Relaxed structures from a DFT study of these cases:
- HfCl4 adsorbed on a full inhibitor layer of acetylacetone (enol) (bound by Hacac + OH* → C5H7O2* + H2O; 4.1 per nm²) on amorphous MoO3 with 4.1 OH per nm² (a model of molybdenum's native oxide)
- the reaction [C5H7O2]* + HfCl4 → Cl* + [C5H7O2]HfCl3* at a full inhibitor layer of acetylacetone (enol) (bound by Hacac + OH* → C5H7O2* + H2O; 4.1 per nm²) on amorphous MoO3 with 4.1 OH per nm² (a model of molybdenum's native oxide)
- HfCl4 adsorbed on a full inhibitor layer of acetylacetone (enol) (bound by Hacac + OH* → C5H7O2* + H2O; 4.1 per nm²), less one molecule per cell, on amorphous MoO3 with 4.1 OH per nm² (a model of molybdenum's native oxide)
- the reaction O-H* + HfCl4 → O-HfCl3* + HCl at a full inhibitor layer of acetylacetone (enol) (bound by Hacac + OH* → C5H7O2* + H2O; 4.1 per nm²), less one molecule per cell, on amorphous MoO3 with 4.1 OH per nm² (a model of molybdenum's native oxide)
- the reaction [C5H7O2]* + HfCl4 → Cl* + [C5H7O2]HfCl3* at a full inhibitor layer of acetylacetone (enol) (bound by Hacac + OH* → C5H7O2* + H2O; 4.1 per nm²), less one molecule per cell, on amorphous MoO3 with 4.1 OH per nm² (a model of molybdenum's native oxide)

They can include metastable forms and reference structures, such as a clean host or a free molecule. Learned potentials proposed many of the starting structures, and made any amorphous part.

A slab (C25Cl4H36HfMo24O80), relaxed in r2SCAN+rVV10 with the first 43 atoms held:
170
Lattice="13 0 0 -6.5 11.2583 0 0 0 32.5" pbc="T T F"
O -2.151 4.494 6
O -0.95 9.185 7.229
O 8.567 1.091 7.396
Mo -2.117 4.834 7.626
O -1.539 6.527 7.747
O 6.435 5.624 7.984
O 9.152 5.327 8.115
O -0.499 4.087 8.322
O 10.257 3.019 8.43
O 5.813 8.746 8.506
O 2.169 2.164 8.592
O 3.189 4.625 8.637
Mo -1.074 8.255 8.609
O 0.763 7.199 8.722
Mo 8.963 1.84 8.828
O 2.924 8.847 8.979
O 7.749 3.328 9.081
Mo 7.602 5.463 9.164
O -2.623 8.65 9.317
O 4.824 2.537 9.488
Mo 2.947 3.269 9.6
O 0.022 9.267 9.84
O 9.829 0.616 9.915
O -0.38 1.605 9.937
O 7.693 7.056 9.885
Mo 1.635 8.255 9.87
Mo -0.291 3.282 9.985
O -5.095 9.765 10.029
O 7.378 1.193 10.089
Mo 6.277 8.704 10.109
O -2.503 11.09 10.23
Mo 6.331 2.698 10.397
O 1.331 3.843 10.587
O 6.424 4.612 10.554
O -1.199 6.78 10.633
O 5.244 7.024 10.683
O 5.21 9.742 10.908
Mo -3.538 9.984 10.949
O 9.081 5.018 10.977
O -1.529 3.874 11.064
O 2.178 7.141 11.236
O 3.85 4.557 11.278
O 2.118 9.838 11.312
O 2.99 2.06 11.465
Mo 9.036 0.248 11.627
O 9.142 2.437 11.648
Mo 4.902 5.771 11.922
O 5.952 2.436 12.046
O -2.698 8.596 12.038
Mo 9.685 4.038 12.251
Mo -1.52 7.197 12.263
O -4.097 10.88 12.361
O 7.292 8.401 12.538
O 10.318 0.203 12.709
O 7.534 0.557 12.803
O 0.096 7.744 12.78
O -2.134 5.662 12.902
O 0.699 1.807 12.974
Mo 2.719 1.658 13.123
O 6.128 5.203 13.051
O 3.893 6.687 13.119
Mo 1.991 7.126 13.214
O 11.121 3.012 13.497
O 4.471 0.856 13.59
O 8.59 4.26 13.591
Mo 6.245 1.202 13.925
O 3.02 3.097 13.934
O 1.453 5.695 13.936
Mo -0.56 2.166 14.235
Mo 7.319 8.258 14.264
O 2.168 8.353 14.369
O 6.476 2.85 14.572
O 7.679 6.554 14.737
O -1.802 7.523 14.776
O 1.951 0.697 14.902
O 5.792 8.676 14.852
Mo 6.991 4.734 15.008
O -4.428 9.284 15.23
O 6.598 0.264 15.278
O 11.628 0.814 15.348
O 0.166 3.214 15.312
O 5.514 5.151 15.738
O -2.031 5.017 15.81
H 2.578 5.666 16.059
O -2.335 10.905 16.053
Mo -1.727 6.615 16.247
Mo -3.997 10.85 16.171
O 7.968 4.335 16.338
O 0.226 6.381 16.436
H 3.346 7.206 16.538
H 5.963 2.058 16.638
C 2.552 6.495 16.763
C 1.213 7.156 16.761
H 4.58 3.161 16.935
O -3.545 7.042 16.937
O -6.078 10.62 17.006
Mo 11.993 0.342 17.106
C 1.06 8.462 17.177
O 2.299 1.346 17.305
H 1.954 9.044 17.344
C 5.289 2.469 17.384
H 6.797 6.565 17.365
O -1.285 8.423 17.408
H 7.271 8.258 17.504
C -0.174 9.009 17.554
H 0.434 11.05 17.726
H 4.755 1.612 17.806
O -0.564 1.784 17.848
H 2.723 6.101 17.772
C 8.794 6.863 18.03
C 7.362 7.278 17.972
H 1.337 3.492 18.139
O -3.784 10.084 18.087
O 4.271 10.829 18.235
C -0.168 10.325 18.275
O -1.496 5.929 18.366
H -1.183 10.698 18.382
C 6.071 3.078 18.468
C 2.218 1.6 18.552
O 7.144 2.4 18.796
H 4.859 4.781 18.762
C 1.974 3.034 18.895
H 2.934 3.558 18.891
H 6.92 7.326 18.964
C 5.701 4.22 19.143
C -3.66 6.352 19.191
C -2.312 5.955 19.315
H 0.284 10.197 19.264
C -3.802 10.566 19.267
C 2.41 0.643 19.549
O 9.717 3.194 19.673
H 1.531 3.139 19.885
O 8.96 0.636 20.044
Cl 2.797 8.39 19.976
H 8.706 6.279 20.063
Mo 8.384 2.308 20.242
H 11.209 2.44 20.167
H -2.41 9.29 20.202
Hf 3.938 10.408 20.212
C 6.359 4.676 20.296
H -4.064 8.722 20.287
H 5.141 6.454 20.437
C -3.444 9.614 20.359
Cl 6.151 9.576 20.533
H 2.339 0.948 20.583
H -0.993 4.852 20.578
C -1.784 5.594 20.676
Cl 11.97 1.563 20.794
O 7.367 4.089 20.807
C 5.846 5.871 21.027
H -1.34 6.491 21.12
O 6.663 1.525 21.278
H -2.569 5.229 21.338
H 6.673 6.505 21.347
H -3.556 10.067 21.342
H 5.341 5.528 21.935
O 9.018 2.504 22.112
H 4.305 1.152 22.176
C 6.387 1.399 22.504
Cl 3.502 10.605 22.589
H -1.333 10.941 22.598
C 5.081 0.748 22.827
C 8.533 2.274 23.29
C 7.26 1.799 23.531
H 4.805 0.863 23.872
H 10.366 1.911 24.251
H 9.837 3.589 24.319
C 9.495 2.555 24.391
H 6.958 1.648 24.557
H 9.058 2.374 25.37

A slab (C25H36Mo24O80), relaxed in r2SCAN+rVV10 with the first 43 atoms held:
165
Lattice="13 0 0 -6.5 11.2583 0 0 0 30" pbc="T T F"
O -2.151 4.494 6
O -0.95 9.185 7.229
O 8.567 1.091 7.396
Mo -2.117 4.834 7.626
O -1.539 6.527 7.747
O 6.435 5.624 7.984
O 9.152 5.327 8.115
O -0.499 4.087 8.322
O 10.257 3.019 8.43
O 5.813 8.746 8.506
O 2.169 2.164 8.592
O 3.189 4.625 8.637
Mo -1.074 8.255 8.609
O 0.763 7.199 8.722
Mo 8.963 1.84 8.828
O 2.924 8.847 8.979
O 7.749 3.328 9.081
Mo 7.602 5.463 9.164
O -2.623 8.65 9.317
O 4.824 2.537 9.488
Mo 2.947 3.269 9.6
O 0.022 9.267 9.84
O 9.829 0.616 9.915
O -0.38 1.605 9.937
O 7.693 7.056 9.885
Mo 1.635 8.255 9.87
Mo -0.291 3.282 9.985
O -5.095 9.765 10.029
O 7.378 1.193 10.089
Mo 6.277 8.704 10.109
O -2.503 11.09 10.23
Mo 6.331 2.698 10.397
O 1.331 3.843 10.587
O 6.424 4.612 10.554
O -1.199 6.78 10.633
O 5.244 7.024 10.683
O 5.21 9.742 10.908
Mo -3.538 9.984 10.949
O 9.081 5.018 10.977
O -1.529 3.874 11.064
O 2.178 7.141 11.236
O 3.85 4.557 11.278
O 2.118 9.838 11.312
O 3.006 2.068 11.448
Mo 9.007 0.253 11.63
O 9.183 2.421 11.598
Mo 4.921 5.76 11.914
O -2.696 8.611 12.043
O 5.971 2.455 12.054
Mo 9.703 4.013 12.225
Mo -1.525 7.213 12.261
O -4.107 10.904 12.337
O 7.231 8.189 12.472
O 10.244 0.204 12.765
O 7.511 0.567 12.808
O 0.123 7.714 12.782
O -2.199 5.721 12.902
O 0.752 2.067 12.963
Mo 2.71 1.697 13.111
O 6.127 5.207 13.072
O 3.879 6.686 13.095
Mo 1.981 7.064 13.183
O -1.816 3.217 13.526
O 8.571 4.142 13.546
O 4.462 0.822 13.576
O 1.474 5.589 13.816
O 6.15 10.416 13.778
O 3.156 3.098 13.923
Mo 6.209 1.165 13.962
Mo 7.376 8.081 14.195
Mo -0.44 2.468 14.291
O 2.172 8.252 14.418
O 7.945 6.448 14.628
O 6.447 2.798 14.677
O -1.79 7.63 14.716
O 1.84 0.74 14.818
Mo 7.098 4.649 14.995
O 5.847 8.191 14.984
O -4.406 9.249 15.024
H 3.141 9.24 14.979
O 6.518 0.149 15.263
O 0.294 3.552 15.33
Mo 5.394 10.569 15.286
O 11.742 1.168 15.364
O 3.736 9.869 15.509
O 5.705 5.236 15.771
O -1.959 5.209 15.919
H 2.62 5.73 16.073
Mo -4.232 10.814 16.073
Mo -1.646 6.829 16.243
O -2.578 11.027 16.177
O 8.143 4.307 16.28
O 0.323 6.593 16.348
O 6.631 10.312 16.525
H 3.462 7.184 16.678
C 2.623 6.507 16.835
C 1.322 7.242 16.85
O -3.451 7.24 17.001
H 6.9 6.491 17.22
O -1.116 8.703 17.228
O 1.762 1.166 17.296
C 1.224 8.509 17.397
C 0.009 9.201 17.529
H 6.505 2.22 17.596
H 7.265 8.135 17.709
H 2.141 9.016 17.672
O 10.575 0.074 17.761
H 2.754 6.027 17.811
H -0.853 11.126 17.762
H 0.933 11.104 17.844
C 8.87 6.762 17.993
C 7.414 7.088 17.977
O -4.101 9.963 17.965
H 2.375 3.563 18.1
H 6.668 3.886 18.117
C 0.018 10.579 18.113
C 2.24 1.484 18.432
O -1.324 6.265 18.381
C 6.576 2.857 18.476
O 8.768 2.006 18.608
O 11.594 2.418 18.668
H 0.877 3.042 18.839
C 1.96 2.887 18.852
H 6.952 6.881 18.942
C 9.424 6.047 19.038
C -3.531 10.483 18.989
Mo 10.524 1.165 19.06
H 5.674 2.777 19.083
C 2.96 0.593 19.242
C -2.186 5.883 19.213
H -0.014 10.516 19.206
C 7.791 2.517 19.272
H -2.112 8.985 19.379
H 7.168 9.478 19.72
H 2.367 3.116 19.835
H 8.762 5.693 19.816
C -2.894 9.516 19.93
H 1.353 8.501 20.029
O 2.631 11.014 20.109
O 11.837 0.136 20.174
H 3.392 0.954 20.164
H -3.619 8.76 20.239
H -1.409 4.215 20.251
C -1.672 5.253 20.474
C 2.897 9.86 20.53
C 5.339 10.139 20.494
C 7.843 2.782 20.635
C 4.213 9.358 20.645
C 6.703 9.576 20.704
H -0.765 5.768 20.793
H -2.475 10.012 20.804
C 1.746 8.985 20.931
O 10.074 2.108 20.989
H 4.348 8.334 20.967
H 6.963 3.208 21.097
H 6.677 8.6 21.184
H -2.414 5.26 21.271
H -5.69 10.273 21.283
C 8.99 2.591 21.421
H 0.951 9.597 21.354
H 2.044 8.209 21.634
C 8.973 2.979 22.872
H 9.847 3.595 23.091
H 8.066 3.511 23.152
H 9.061 2.075 23.478

A slab (C25H36Mo24O80), relaxed in r2SCAN+rVV10 with the first 43 atoms held:
165
Lattice="13 0 0 -6.5 11.2583 0 0 0 30" pbc="T T F"
O -2.151 4.494 6
O -0.95 9.185 7.229
O 8.567 1.091 7.396
Mo -2.117 4.834 7.626
O -1.539 6.527 7.747
O 6.435 5.624 7.984
O 9.152 5.327 8.115
O -0.499 4.087 8.322
O 10.257 3.019 8.43
O 5.813 8.746 8.506
O 2.169 2.164 8.592
O 3.189 4.625 8.637
Mo -1.074 8.255 8.609
O 0.763 7.199 8.722
Mo 8.963 1.84 8.828
O 2.924 8.847 8.979
O 7.749 3.328 9.081
Mo 7.602 5.463 9.164
O -2.623 8.65 9.317
O 4.824 2.537 9.488
Mo 2.947 3.269 9.6
O 0.022 9.267 9.84
O 9.829 0.616 9.915
O -0.38 1.605 9.937
O 7.693 7.056 9.885
Mo 1.635 8.255 9.87
Mo -0.291 3.282 9.985
O -5.095 9.765 10.029
O 7.378 1.193 10.089
Mo 6.277 8.704 10.109
O -2.503 11.09 10.23
Mo 6.331 2.698 10.397
O 1.331 3.843 10.587
O 6.424 4.612 10.554
O -1.199 6.78 10.633
O 5.244 7.024 10.683
O 5.21 9.742 10.908
Mo -3.538 9.984 10.949
O 9.081 5.018 10.977
O -1.529 3.874 11.064
O 2.178 7.141 11.236
O 3.85 4.557 11.278
O 2.118 9.838 11.312
O 3.017 2.068 11.453
Mo 9.023 0.249 11.633
O 9.183 2.414 11.616
Mo 4.911 5.767 11.915
O -2.691 8.61 12.033
O 5.977 2.445 12.054
Mo 9.693 4.017 12.233
Mo -1.529 7.206 12.264
O -4.098 10.905 12.339
O 7.304 8.187 12.455
O 10.267 0.177 12.765
O 7.536 0.561 12.827
O 0.119 7.701 12.798
O -2.193 5.696 12.876
O 0.782 2.063 13.001
Mo 2.747 1.69 13.118
O 6.131 5.218 13.053
O 3.88 6.704 13.097
Mo 1.977 7.059 13.199
O -1.815 3.205 13.504
O 4.491 0.798 13.573
O 8.566 4.158 13.559
O 6.262 10.399 13.663
O 1.495 5.562 13.793
O 3.202 3.088 13.931
Mo 6.229 1.168 13.968
Mo 7.399 8.105 14.179
Mo -0.445 2.47 14.287
O 2.16 8.214 14.47
O 7.916 6.468 14.622
O -1.904 7.59 14.647
O 6.423 2.817 14.655
O 1.944 0.7 14.814
O 5.834 8.247 14.921
Mo 7.062 4.663 14.994
H 3.111 9.279 15.045
O -4.384 9.235 15.072
Mo 5.432 10.514 15.143
O 6.534 0.191 15.301
O 11.747 1.112 15.285
O 0.255 3.534 15.373
O 3.748 9.908 15.517
O -2.113 5.102 15.709
O 5.651 5.278 15.712
Mo -1.801 6.7 16.138
Mo -4.196 10.805 16.108
O 0.169 6.46 16.21
O 8.05 4.329 16.32
H 2.294 5.267 16.289
O -2.546 10.995 16.286
H 3.185 6.791 16.397
O 6.584 10.329 16.455
C 2.414 6.179 16.872
C 1.12 6.926 16.948
O -3.564 7.109 16.934
H 5.52 1.937 17
O 1.624 1.191 17.214
O -1.268 8.482 17.243
H 6.809 6.445 17.323
H 5.549 3.599 17.559
C 0.987 8.047 17.747
H 7.195 8.126 17.658
H 0.041 10.905 17.669
C -0.181 8.828 17.786
C 5.295 2.578 17.855
H 2.765 5.941 17.879
C 8.798 6.763 18.012
C 7.344 7.104 18.011
H 3.716 9.666 17.965
O -4.245 10 18.004
H 4.232 2.513 18.081
H 1.135 3.5 18.063
O -1.44 5.969 18.21
H 1.856 8.393 18.288
C -0.163 10.165 18.448
C 1.45 1.427 18.452
H -0.278 2.628 18.622
H 5.37 9.606 18.621
O 7.414 2.171 18.778
C 0.806 2.735 18.766
C 4.311 9.671 18.875
H -1.147 10.39 18.86
C 6.137 2.158 19.006
O 10.141 2.874 18.997
H 6.911 6.98 19.003
C 9.384 6.156 19.097
C -2.245 5.822 19.162
H 0.618 10.252 19.203
C -4.323 10.473 19.188
O 9.468 0.275 19.451
C 1.801 0.524 19.464
H 4.063 8.788 19.473
C 4.035 10.905 19.677
H 0.989 3.04 19.796
H 8.761 5.913 19.946
Mo 8.936 2.313 20.05
H -3.087 8.99 20.064
C 5.578 1.733 20.198
H 4.499 1.723 20.267
H -0.979 4.516 20.264
H -4.797 8.735 20.316
C -4.023 9.507 20.287
H 1.688 0.828 20.495
C -1.682 5.323 20.462
C 11.462 0.023 20.677
H 5.85 10.678 20.798
O 8.36 3.664 20.904
H -1.129 6.143 20.932
H -2.462 4.982 21.139
O 7.579 1.031 21.237
C 6.32 1.098 21.214
H -3.967 9.999 21.256
C 11.244 1.052 21.57
O 10.231 1.848 21.553
H -0.8 10.557 22.144
C 5.592 0.374 22.309
H 4.532 0.622 22.333
H -0.384 2.326 22.574
H 0.018 0.595 22.71
C 12.206 1.319 22.686
H 6.053 0.603 23.27
H 11.671 1.3 23.637

A slab (C25Cl4H36HfMo24O80), relaxed in r2SCAN+rVV10 with the first 43 atoms held:
170
Lattice="13 0 0 -6.5 11.2583 0 0 0 32.5" pbc="T T F"
O -2.151 4.494 6
O -0.95 9.185 7.229
O 8.567 1.091 7.396
Mo -2.117 4.834 7.626
O -1.539 6.527 7.747
O 6.435 5.624 7.984
O 9.152 5.327 8.115
O -0.499 4.087 8.322
O 10.257 3.019 8.43
O 5.813 8.746 8.506
O 2.169 2.164 8.592
O 3.189 4.625 8.637
Mo -1.074 8.255 8.609
O 0.763 7.199 8.722
Mo 8.963 1.84 8.828
O 2.924 8.847 8.979
O 7.749 3.328 9.081
Mo 7.602 5.463 9.164
O -2.623 8.65 9.317
O 4.824 2.537 9.488
Mo 2.947 3.269 9.6
O 0.022 9.267 9.84
O 9.829 0.616 9.915
O -0.38 1.605 9.937
O 7.693 7.056 9.885
Mo 1.635 8.255 9.87
Mo -0.291 3.282 9.985
O -5.095 9.765 10.029
O 7.378 1.193 10.089
Mo 6.277 8.704 10.109
O -2.503 11.09 10.23
Mo 6.331 2.698 10.397
O 1.331 3.843 10.587
O 6.424 4.612 10.554
O -1.199 6.78 10.633
O 5.244 7.024 10.683
O 5.21 9.742 10.908
Mo -3.538 9.984 10.949
O 9.081 5.018 10.977
O -1.529 3.874 11.064
O 2.178 7.141 11.236
O 3.85 4.557 11.278
O 2.118 9.838 11.312
O 3.005 2.07 11.461
Mo 9.03 0.248 11.63
O 9.183 2.415 11.614
Mo 4.915 5.763 11.915
O -2.686 8.618 12.038
O 5.974 2.447 12.054
Mo 9.687 4.016 12.236
Mo -1.529 7.212 12.261
O -4.11 10.901 12.334
O 7.288 8.176 12.493
O 10.268 0.182 12.768
O 7.534 0.559 12.796
O 0.117 7.694 12.815
O -2.21 5.717 12.882
O 0.782 2.044 13.043
Mo 2.745 1.677 13.126
O 6.114 5.194 13.073
O 3.892 6.715 13.088
Mo 1.986 7.076 13.199
O 4.488 0.772 13.543
O -1.814 3.224 13.495
O 8.555 4.154 13.557
O 6.251 10.431 13.675
O 1.531 5.577 13.809
Mo 6.223 1.129 13.945
O 3.211 3.067 13.948
Mo 7.38 8.08 14.218
Mo -0.453 2.496 14.304
O 2.189 8.243 14.457
O 6.44 2.761 14.674
O 7.869 6.437 14.667
O -1.915 7.611 14.704
O 2.008 0.653 14.828
Mo 7.034 4.628 15.007
O 5.823 8.287 14.972
H 3.13 9.325 15.043
O -4.396 9.184 15.097
O 6.534 0.093 15.229
Mo 5.447 10.546 15.164
O 11.748 1.147 15.308
O 0.264 3.56 15.379
O 3.755 9.953 15.531
O -2.077 5.072 15.614
O 5.622 5.196 15.758
Mo -1.764 6.64 16.136
Mo -4.161 10.765 16.134
O 0.209 6.508 16.152
H 3.076 6.657 16.166
O 8.053 4.299 16.314
O -2.501 10.857 16.318
H 2.256 5.123 16.413
O 6.622 10.384 16.464
C 2.423 6.107 16.85
H 7.332 2.02 17.012
C 1.123 6.824 17.01
O -3.511 6.952 17.01
O 1.918 1.201 17.259
H 6.078 0.879 17.448
H 5.686 2.612 17.355
O -1.275 8.363 17.427
C 6.449 1.891 17.639
H 6.931 6.24 17.564
H 3.697 8.836 17.728
H 2.939 6.03 17.807
O 9.837 2.542 17.911
H 7.3 7.936 17.869
C 0.94 7.782 17.987
O -4.283 9.951 18.027
O -1.319 5.769 18.116
C 8.941 6.615 18.138
C -0.225 8.568 18.091
C 7.482 6.919 18.22
H 5.327 9.234 18.222
H 2.933 3.47 18.3
H 1.188 3.346 18.379
C 2.218 1.493 18.464
C 4.346 8.921 18.599
H 1.764 8.003 18.651
C 2.112 2.944 18.797
H -1.102 10.341 18.895
O 3.404 11.041 18.926
H 0.682 10.308 18.958
C 6.831 2.013 19.06
H 4.455 7.963 19.105
C -0.227 9.714 19.059
C -2.009 5.726 19.165
C -3.381 6.063 19.204
H 7.112 6.799 19.238
C -3.982 10.438 19.172
C 2.611 0.548 19.415
O 7.877 1.337 19.44
Mo 9.825 1.752 19.378
C 3.866 9.994 19.512
H 5.174 3.222 19.556
Cl 12.117 1.467 19.666
H 2.153 3.125 19.87
C 6.062 2.749 19.951
H -3.043 8.707 19.952
H 9.077 5.891 20.124
H -0.248 9.329 20.083
H -0.928 4.295 20.316
C -3.781 9.447 20.267
H 2.834 0.881 20.418
C -1.294 5.319 20.416
H -4.714 8.903 20.437
H -0.417 5.963 20.525
O 9.684 3.057 20.572
C 3.985 9.854 20.891
H 4.387 8.916 21.248
H -3.47 9.925 21.194
C 6.324 2.887 21.321
H -1.92 5.385 21.302
O 9.694 0.71 21.567
H 4.502 3.989 21.671
O 7.352 2.393 21.878
C 3.662 10.807 21.865
C 5.387 3.643 22.2
Hf 9.268 2.668 22.625
H 5.928 4.493 22.626
H 5.098 3.01 23.041
Cl 8.779 4.971 22.979
Cl -1.409 2.761 23.146
C 3.879 10.477 23.297
H 4.324 9.494 23.422
H 4.521 11.239 23.746
H 2.931 10.527 23.837
Cl 8.534 1.694 24.664

A slab (C25Cl4H36HfMo24O80), relaxed in r2SCAN+rVV10 with the first 43 atoms held:
170
Lattice="13 0 0 -6.5 11.2583 0 0 0 32.5" pbc="T T F"
O -2.151 4.494 6
O -0.95 9.185 7.229
O 8.567 1.091 7.396
Mo -2.117 4.834 7.626
O -1.539 6.527 7.747
O 6.435 5.624 7.984
O 9.152 5.327 8.115
O -0.499 4.087 8.322
O 10.257 3.019 8.43
O 5.813 8.746 8.506
O 2.169 2.164 8.592
O 3.189 4.625 8.637
Mo -1.074 8.255 8.609
O 0.763 7.199 8.722
Mo 8.963 1.84 8.828
O 2.924 8.847 8.979
O 7.749 3.328 9.081
Mo 7.602 5.463 9.164
O -2.623 8.65 9.317
O 4.824 2.537 9.488
Mo 2.947 3.269 9.6
O 0.022 9.267 9.84
O 9.829 0.616 9.915
O -0.38 1.605 9.937
O 7.693 7.056 9.885
Mo 1.635 8.255 9.87
Mo -0.291 3.282 9.985
O -5.095 9.765 10.029
O 7.378 1.193 10.089
Mo 6.277 8.704 10.109
O -2.503 11.09 10.23
Mo 6.331 2.698 10.397
O 1.331 3.843 10.587
O 6.424 4.612 10.554
O -1.199 6.78 10.633
O 5.244 7.024 10.683
O 5.21 9.742 10.908
Mo -3.538 9.984 10.949
O 9.081 5.018 10.977
O -1.529 3.874 11.064
O 2.178 7.141 11.236
O 3.85 4.557 11.278
O 2.118 9.838 11.312
O 3.019 2.066 11.441
Mo 9.029 0.248 11.634
O 9.192 2.412 11.616
Mo 4.909 5.767 11.915
O -2.691 8.611 12.035
O 5.98 2.453 12.058
Mo 9.695 4.017 12.232
Mo -1.531 7.207 12.264
O -4.101 10.907 12.333
O 7.294 8.206 12.461
O 10.269 0.17 12.771
O 7.54 0.571 12.816
O 0.115 7.704 12.803
O 0.775 2.082 12.942
O -2.198 5.702 12.883
Mo 2.735 1.691 13.106
O 6.121 5.2 13.059
O 3.884 6.709 13.093
Mo 1.982 7.094 13.205
O -1.818 3.228 13.518
O 4.488 0.807 13.551
O 8.563 4.155 13.554
O 6.285 10.387 13.666
O 3.19 3.086 13.923
O 1.509 5.622 13.867
Mo 6.222 1.167 13.951
Mo 7.385 8.139 14.189
Mo -0.427 2.475 14.252
O 2.182 8.293 14.428
O 7.878 6.49 14.607
O 6.448 2.795 14.684
O -1.924 7.591 14.67
O 1.908 0.697 14.768
Mo 7.044 4.68 14.977
O 5.821 8.279 14.951
O -4.404 9.248 15.104
H 3.122 9.316 15.065
Mo 5.445 10.512 15.144
O 11.758 1.119 15.241
O 6.519 0.143 15.255
O 0.295 3.522 15.339
O 3.756 9.93 15.562
O 5.637 5.253 15.731
O -1.952 5.135 15.844
H 9.442 2.082 16.067
Mo -4.186 10.853 16.107
H 2.534 5.985 16.21
Mo -1.788 6.775 16.199
O -2.528 11.028 16.197
O 8.093 4.393 16.271
O 0.201 6.722 16.313
H 8.6 0.547 16.375
O 6.575 10.393 16.473
C 9.164 1.353 16.838
O -3.59 7.065 16.942
H 3.236 7.459 16.929
H 6.517 1.534 17.027
C 2.446 6.712 17.016
C 1.09 7.344 17.013
O 1.792 1.329 17.122
O -1.453 8.646 17.244
H 10.091 0.985 17.273
H 6.867 6.378 17.369
H 4.402 2.376 17.537
H 7.115 8.086 17.693
C 6.992 2.103 17.812
H 4.651 4.11 17.783
C 0.835 8.484 17.757
C -0.432 9.086 17.84
C 8.371 2.078 17.858
H 1.843 3.679 17.982
H 2.579 6.192 17.971
O -4.286 10.161 18.013
H 0.157 3.256 18.144
C 8.812 6.861 18.081
C 7.338 7.08 18.059
C 4.752 3.123 18.25
H -1.346 10.962 18.241
C 1.488 1.624 18.327
O -1.386 6.254 18.322
H 1.656 8.931 18.3
H 4.014 9.751 18.303
C 6.187 2.94 18.6
C 1.153 3.056 18.552
O 9.046 2.773 18.721
C -0.641 10.281 18.717
H 0.289 10.796 18.948
H 6.906 6.932 19.049
H 4.151 3.117 19.16
C -3.535 6.524 19.243
C -4.641 10.627 19.162
C -2.137 6.333 19.326
C 1.476 0.686 19.363
C 4.198 9.742 19.384
H 5.265 9.926 19.519
H 1.154 3.32 19.607
O 6.644 3.605 19.586
O 10.345 0.768 19.721
H -1.091 9.94 19.656
H 3.928 8.767 19.783
O -1.609 3.471 19.957
C 3.42 10.851 20.015
H 8.878 6.442 20.148
H 7.628 8.9 20.161
H -3.645 9.122 20.275
C -4.595 9.657 20.292
H 1.213 1.009 20.359
Mo 10.003 2.654 20.415
H -0.532 5.795 20.631
C -1.498 6.292 20.681
C 2.332 10.592 20.841
H -1.341 7.325 21.01
O 7.986 1.53 21.059
H 2.143 9.558 21.089
O 8.965 3.885 21.181
H -4.736 10.152 21.25
C 7.929 0.28 21.357
H -2.142 5.809 21.415
Hf 6.948 3.532 21.646
Cl 4.77 2.504 21.761
H 5.877 0.108 21.871
Cl 6.465 5.839 21.854
C 0.352 11.082 22.271
Cl 10.786 1.777 22.4
H 0.396 10.01 22.448
H 6.951 0.363 23.218
Cl 7.524 3.04 23.889
